Relaxed structures from a DFT study of the hcp Os(0001) / fcc Rh(111) junction

They can include metastable forms and reference structures, such as a clean host or a free molecule. Learned potentials proposed many of the starting structures, and made any amorphous part.

The stack (Os20Rh20), relaxed in r2SCAN under constraints:
40
Lattice="5.4258 0 0 -2.7129 4.6989 0 0 0 33" pbc="T T F"
Os 0 1.566 6.5
Os 2.713 1.566 6.5
Os -1.356 3.916 6.5
Os 1.356 3.916 6.5
Os 0 0 8.669
Os 2.713 0 8.669
Os -1.356 2.349 8.669
Os 1.356 2.349 8.669
Os 0 1.567 10.83
Os 2.713 1.567 10.83
Os -1.357 3.917 10.83
Os 1.356 3.917 10.83
Os 0 0 13.026
Os 2.713 0 13.026
Os -1.356 2.35 13.026
Os 1.357 2.35 13.026
Os 0.001 1.566 15.157
Os 2.714 1.566 15.157
Os -1.355 3.916 15.157
Os 1.358 3.916 15.157
Rh 0.001 0.001 17.315
Rh 2.714 0.001 17.315
Rh -1.356 2.351 17.315
Rh 1.357 2.351 17.315
Rh 0.003 1.568 19.533
Rh 2.716 1.568 19.533
Rh -1.353 3.918 19.533
Rh 1.36 3.918 19.533
Rh 1.357 0.785 21.726
Rh 4.07 0.785 21.726
Rh 0.001 3.134 21.726
Rh 2.714 3.134 21.726
Rh 0.002 0.005 23.883
Rh 2.715 0.005 23.883
Rh -1.354 2.354 23.883
Rh 1.359 2.354 23.883
Rh 0.002 1.571 26.067
Rh 2.715 1.571 26.067
Rh -1.354 3.92 26.067
Rh 1.359 3.92 26.067

The stack (Os20Rh20), relaxed in r2SCAN under constraints:
40
Lattice="5.4258 0 0 -2.7129 4.6989 0 0 0 33" pbc="T T F"
Os 0 1.566 6.5
Os 2.713 1.566 6.5
Os -1.356 3.916 6.5
Os 1.356 3.916 6.5
Os 0 0 8.669
Os 2.713 0 8.669
Os -1.356 2.349 8.669
Os 1.356 2.349 8.669
Os -0.001 1.566 10.827
Os 2.712 1.566 10.827
Os -1.357 3.916 10.827
Os 1.356 3.916 10.827
Os -1.356 2.348 13.026
Os 1.357 2.348 13.026
Os -2.712 4.697 13.026
Os 0.001 4.697 13.026
Os 0 1.564 15.158
Os 2.713 1.564 15.158
Os -1.356 3.913 15.158
Os 1.357 3.913 15.158
Rh 1.355 2.346 17.306
Rh 4.068 2.346 17.306
Rh -0.001 4.695 17.306
Rh 2.711 4.695 17.306
Rh -0.003 1.561 19.529
Rh 2.71 1.561 19.529
Rh -1.359 3.91 19.529
Rh 1.354 3.91 19.529
Rh 1.354 2.345 21.719
Rh 4.067 2.345 21.719
Rh -0.002 4.694 21.719
Rh 2.71 4.694 21.719
Rh 1.354 0.779 23.875
Rh 4.067 0.779 23.875
Rh -0.002 3.129 23.875
Rh 2.71 3.129 23.875
Rh -0.002 1.563 26.058
Rh 2.71 1.563 26.058
Rh -1.359 3.912 26.058
Rh 1.354 3.912 26.058

The stack (Os20Rh20), relaxed in r2SCAN under constraints:
40
Lattice="5.4258 0 0 -2.7129 4.6989 0 0 0 33" pbc="T T F"
Os 0 1.566 6.5
Os 2.713 1.566 6.5
Os -1.356 3.916 6.5
Os 1.356 3.916 6.5
Os 0 0 8.669
Os 2.713 0 8.669
Os -1.356 2.349 8.669
Os 1.356 2.349 8.669
Os -0.001 1.567 10.831
Os 2.712 1.567 10.831
Os -1.357 3.916 10.831
Os 1.355 3.916 10.831
Os -1.356 2.348 13.023
Os 1.357 2.348 13.023
Os -2.712 4.698 13.023
Os 0 4.698 13.023
Os 0.001 1.565 15.158
Os 2.714 1.565 15.158
Os -1.355 3.914 15.158
Os 1.358 3.914 15.158
Rh -1.355 2.347 17.321
Rh 1.357 2.347 17.321
Rh -2.712 4.697 17.321
Rh 0.001 4.697 17.321
Rh 1.357 0.778 19.555
Rh 4.07 0.778 19.555
Rh 0.001 3.127 19.555
Rh 2.713 3.127 19.555
Rh 0.005 1.562 21.746
Rh 2.718 1.562 21.746
Rh -1.352 3.911 21.746
Rh 1.361 3.911 21.746
Rh 1.357 2.342 23.901
Rh 4.07 2.342 23.901
Rh 0 4.691 23.901
Rh 2.713 4.691 23.901
Rh 1.357 0.775 26.084
Rh 4.07 0.775 26.084
Rh 0 3.125 26.084
Rh 2.713 3.125 26.084

The stack (Os20Rh20), relaxed in r2SCAN under constraints:
40
Lattice="5.4258 0 0 -2.7129 4.6989 0 0 0 33" pbc="T T F"
Os 0 1.566 6.5
Os 2.713 1.566 6.5
Os -1.356 3.916 6.5
Os 1.356 3.916 6.5
Os 0 0 8.669
Os 2.713 0 8.669
Os -1.356 2.349 8.669
Os 1.356 2.349 8.669
Os 0 1.567 10.829
Os 2.713 1.567 10.829
Os -1.357 3.916 10.829
Os 1.356 3.916 10.829
Os -1.355 2.349 13.022
Os 1.358 2.349 13.022
Os -2.712 4.698 13.022
Os 0.001 4.698 13.022
Os 0.002 1.566 15.157
Os 2.714 1.566 15.157
Os -1.355 3.915 15.157
Os 1.358 3.915 15.157
Rh 0.001 0 17.312
Rh 2.713 0 17.312
Rh -1.356 2.35 17.312
Rh 1.357 2.35 17.312
Rh 1.355 0.782 19.552
Rh 4.068 0.782 19.552
Rh -0.001 3.132 19.552
Rh 2.712 3.132 19.552
Rh 1.356 2.348 21.748
Rh 4.069 2.348 21.748
Rh -0.001 4.698 21.748
Rh 2.712 4.698 21.748
Rh 0.003 1.566 23.9
Rh 2.715 1.566 23.9
Rh -1.354 3.916 23.9
Rh 1.359 3.916 23.9
Rh 1.359 0.783 26.083
Rh 4.072 0.783 26.083
Rh 0.003 3.133 26.083
Rh 2.715 3.133 26.083

One of the parted halves (Os20), relaxed in r2SCAN with the first 8 atoms held:
20
Lattice="5.4258 0 0 -2.7129 4.6989 0 0 0 33" pbc="T T F"
Os 0 1.566 6.5
Os 2.713 1.566 6.5
Os -1.356 3.916 6.5
Os 1.356 3.916 6.5
Os 0 0 8.669
Os 2.713 0 8.669
Os -1.356 2.349 8.669
Os 1.356 2.349 8.669
Os 0.001 1.568 10.842
Os 2.713 1.569 10.842
Os -1.356 3.918 10.841
Os 1.357 3.918 10.841
Os 0.004 0.002 13.03
Os 2.717 0.002 13.03
Os -1.352 2.352 13.028
Os 1.361 2.351 13.03
Os 0.005 1.567 15.122
Os 2.715 1.567 15.123
Os -1.353 3.918 15.123
Os 1.361 3.918 15.122

One of the parted halves (Rh20), relaxed in r2SCAN with the first 8 atoms held:
20
Lattice="5.4258 0 0 -2.7129 4.6989 0 0 0 33" pbc="T T F"
Rh 0.002 0.005 23.883
Rh 2.715 0.005 23.883
Rh -1.354 2.354 23.883
Rh 1.359 2.354 23.883
Rh 0.002 1.571 26.067
Rh 2.715 1.571 26.067
Rh -1.354 3.92 26.067
Rh 1.359 3.92 26.067
Rh 0.002 0.006 17.394
Rh 2.715 0.006 17.394
Rh -1.354 2.355 17.394
Rh 1.36 2.356 17.394
Rh 0 1.569 19.53
Rh 2.713 1.569 19.531
Rh -1.356 3.917 19.531
Rh 1.356 3.918 19.532
Rh 1.358 0.786 21.711
Rh 4.071 0.786 21.71
Rh 0.001 3.136 21.71
Rh 2.714 3.136 21.71

One of the parted halves (Rh20, net moment 4.4 μB), relaxed in r2SCAN with the first 8 atoms held:
20
Lattice="5.4258 0 0 -2.7129 4.6989 0 0 0 33" pbc="T T F"
Rh 0.002 0.005 23.883
Rh 2.715 0.005 23.883
Rh -1.354 2.354 23.883
Rh 1.359 2.354 23.883
Rh 0.002 1.571 26.067
Rh 2.715 1.571 26.067
Rh -1.354 3.92 26.067
Rh 1.359 3.92 26.067
Rh 0.001 0.005 17.392
Rh 2.714 0.004 17.391
Rh -1.355 2.354 17.392
Rh 1.357 2.354 17.392
Rh 0 1.569 19.531
Rh 2.714 1.568 19.531
Rh -1.356 3.918 19.531
Rh 1.357 3.918 19.531
Rh 1.358 0.786 21.709
Rh 4.071 0.787 21.709
Rh 0.001 3.136 21.709
Rh 2.715 3.136 21.709
